Relaxed structures: Fd-3m Ge(100) on Fm-3m RbCl(100)

5 cells of Ge(100) on 4 of RbCl(100), with [031] along [011]; the film is strained by +3.6% and +3.6% in the plane and −3.3% along its normal. The learned potential PET-MAD placed the film on the substrate, for up to three pairs of terminations. DFT then relaxed up to 6 Å on each side of the interface, with the rest of the substrate held and the rest of the film rigid, and the same atoms of each slab alone.

The interface (Cl24Ge80H10Rb24), relaxed in r2SCAN+rVV10:
138
Lattice="9.268 0 0 0 9.268 0 0 0 56" pbc="T T F"
Cl 4.629 0.005 7.539
Cl 9.263 0.005 7.539
Rb 2.314 2.321 7.542
Rb 6.948 2.321 7.542
Cl 4.629 4.639 7.539
Cl 9.263 4.639 7.539
Rb 2.314 6.955 7.542
Rb 6.948 6.955 7.542
Rb 0.008 0.008 10.8
Rb 4.642 0.008 10.8
Cl 2.32 2.325 10.79
Cl 6.954 2.325 10.79
Rb 0.008 4.642 10.8
Rb 4.642 4.642 10.8
Cl 2.32 6.959 10.79
Cl 6.954 6.959 10.79
Cl 0 0 14.084
Cl 4.634 0 14.084
Rb 2.317 2.317 14.084
Rb 6.951 2.317 14.084
Cl 0 4.634 14.084
Cl 4.634 4.634 14.084
Rb 2.317 6.951 14.084
Rb 6.951 6.951 14.084
Rb 0 0 17.361
Rb 4.634 0 17.361
Cl 2.317 2.317 17.361
Cl 6.951 2.317 17.361
Rb 0 4.634 17.361
Rb 4.634 4.634 17.361
Cl 2.317 6.951 17.361
Cl 6.951 6.951 17.361
Rb 2.331 2.314 20.577
Rb 6.957 2.307 20.621
Cl 9.243 4.606 20.649
Rb 2.33 6.941 20.61
Cl 4.673 0.012 20.659
Cl 9.25 0.015 20.664
Cl 4.681 4.608 20.677
Rb 6.959 6.948 20.674
Cl 2.354 2.306 23.691
Cl 2.334 6.913 23.769
Cl 6.973 6.959 23.917
Rb 4.582 4.642 24.004
Rb 0.062 4.686 23.956
Rb 0.107 9.243 23.966
Rb 4.573 9.188 23.99
Cl 7.037 2.349 24.749
Ge 2.432 0.029 26.904
Ge 5.953 1.716 26.912
Ge 1.87 4.239 26.942
Ge 0.283 8.142 27.594
Ge 3.95 5.391 27.653
Ge 7.69 0.387 28.238
Ge 5.83 3.882 28.244
Ge 2.14 2.122 28.317
Ge 0.425 5.771 28.344
Ge 3.826 7.773 28.356
Ge 7.682 4.919 29.623
Ge 5.854 8.589 29.638
Ge 0.255 1.314 29.73
Ge 4 2.943 29.759
Ge 2.121 6.77 29.903
Ge 4.944 1.13 31.128
Ge 8.566 3.107 31.119
Ge 3.066 4.836 31.142
Ge 6.756 6.748 31.059
Ge 1.167 8.693 31.141
Ge 3.047 0.268 32.496
Ge 6.755 2.122 32.496
Ge 1.194 3.976 32.496
Ge 4.901 5.829 32.496
Ge 8.608 7.683 32.496
Ge 7.681 0.268 33.864
Ge 2.121 2.122 33.864
Ge 5.828 3.976 33.864
Ge 0.267 5.829 33.864
Ge 3.974 7.683 33.864
Ge 0.267 1.195 35.232
Ge 3.974 3.049 35.232
Ge 7.681 4.902 35.232
Ge 2.121 6.756 35.232
Ge 5.828 8.61 35.232
Ge 4.901 1.195 36.6
Ge 8.608 3.049 36.6
Ge 3.047 4.902 36.6
Ge 6.755 6.756 36.6
Ge 1.194 8.61 36.6
Ge 3.047 0.268 37.968
Ge 6.755 2.122 37.968
Ge 1.194 3.976 37.968
Ge 4.901 5.829 37.968
Ge 8.608 7.683 37.968
Ge 7.681 0.268 39.336
Ge 2.121 2.122 39.336
Ge 5.828 3.976 39.336
Ge 0.267 5.829 39.336
Ge 3.974 7.683 39.336
Ge 0.267 1.195 40.704
Ge 3.974 3.049 40.704
Ge 7.681 4.902 40.704
Ge 2.121 6.756 40.704
Ge 5.828 8.61 40.704
Ge 4.901 1.195 42.072
Ge 8.608 3.049 42.072
Ge 3.047 4.902 42.072
Ge 6.755 6.756 42.072
Ge 1.194 8.61 42.072
Ge 3.048 0.268 43.444
Ge 6.756 2.121 43.444
Ge 1.195 3.975 43.444
Ge 4.902 5.829 43.444
Ge 8.609 7.682 43.444
Ge 7.683 0.268 44.823
Ge 2.122 2.121 44.823
Ge 5.829 3.975 44.823
Ge 0.268 5.828 44.823
Ge 3.976 7.682 44.823
Ge 0.269 1.193 46.186
Ge 3.976 3.047 46.186
Ge 7.683 4.9 46.186
Ge 2.123 6.754 46.186
Ge 5.83 8.607 46.186
Ge 4.913 1.198 47.519
Ge 8.62 3.051 47.519
Ge 3.06 4.905 47.519
Ge 6.767 6.758 47.519
Ge 1.206 8.612 47.519
H 6 1.741 48.438
H 0.439 3.595 48.438
H 4.146 5.449 48.438
H 7.853 7.302 48.438
H 2.292 9.156 48.438
H 3.844 0.663 48.464
H 7.551 2.517 48.464
H 1.991 4.37 48.464
H 5.698 6.224 48.464
H 0.137 8.077 48.464

The strained slab of Fd-3m Ge(100) alone (Ge80H10), relaxed in r2SCAN+rVV10:
90
Lattice="9.268 0 0 0 9.268 0 0 0 35.84" pbc="T T F"
Ge 3.651 0.535 7.099
Ge 4.251 5.59 7.11
Ge 0.208 8.144 7.455
Ge 5.792 1.683 7.835
Ge 2.151 4.465 7.9
Ge 3.963 7.698 8.543
Ge 7.618 0.141 8.55
Ge 2.269 2.059 8.593
Ge 5.66 4.061 8.578
Ge 0.236 5.918 8.56
Ge 0.269 1.21 9.905
Ge 7.655 4.875 9.915
Ge 2.134 6.885 10.033
Ge 5.807 8.485 10.026
Ge 3.977 3.036 10.146
Ge 8.592 3.05 11.337
Ge 4.914 1.119 11.415
Ge 3.031 4.957 11.412
Ge 6.782 6.695 11.403
Ge 1.152 8.672 11.409
Ge 3.039 0.269 12.774
Ge 6.746 2.122 12.774
Ge 1.185 3.976 12.774
Ge 4.892 5.83 12.774
Ge 8.6 7.683 12.774
Ge 7.673 0.269 14.142
Ge 2.112 2.122 14.142
Ge 5.819 3.976 14.142
Ge 0.258 5.83 14.142
Ge 3.966 7.683 14.142
Ge 0.258 1.196 15.51
Ge 3.966 3.049 15.51
Ge 7.673 4.903 15.51
Ge 2.112 6.756 15.51
Ge 5.819 8.61 15.51
Ge 4.892 1.196 16.878
Ge 8.6 3.049 16.878
Ge 3.039 4.903 16.878
Ge 6.746 6.756 16.878
Ge 1.185 8.61 16.878
Ge 3.039 0.269 18.247
Ge 6.746 2.122 18.247
Ge 1.185 3.976 18.247
Ge 4.892 5.83 18.247
Ge 8.6 7.683 18.247
Ge 7.673 0.269 19.615
Ge 2.112 2.122 19.615
Ge 5.819 3.976 19.615
Ge 0.258 5.83 19.615
Ge 3.966 7.683 19.615
Ge 0.258 1.196 20.983
Ge 3.966 3.049 20.983
Ge 7.673 4.903 20.983
Ge 2.112 6.756 20.983
Ge 5.819 8.61 20.983
Ge 4.892 1.196 22.351
Ge 8.6 3.049 22.351
Ge 3.039 4.903 22.351
Ge 6.746 6.756 22.351
Ge 1.185 8.61 22.351
Ge 3.04 0.268 23.722
Ge 6.747 2.122 23.722
Ge 1.186 3.975 23.722
Ge 4.893 5.829 23.722
Ge 8.601 7.683 23.722
Ge 7.674 0.268 25.101
Ge 2.113 2.122 25.101
Ge 5.821 3.975 25.101
Ge 0.26 5.829 25.101
Ge 3.967 7.682 25.101
Ge 0.26 1.194 26.465
Ge 3.967 3.047 26.465
Ge 7.675 4.901 26.465
Ge 2.114 6.754 26.465
Ge 5.821 8.608 26.465
Ge 4.905 1.198 27.797
Ge 8.612 3.052 27.797
Ge 3.051 4.905 27.797
Ge 6.758 6.759 27.797
Ge 1.197 8.612 27.797
H 3.836 0.663 28.742
H 5.991 1.742 28.716
H 7.543 2.517 28.742
H 0.43 3.595 28.716
H 1.982 4.371 28.742
H 4.137 5.449 28.716
H 5.689 6.224 28.742
H 7.845 7.303 28.716
H 0.128 8.078 28.742
H 2.284 9.156 28.716
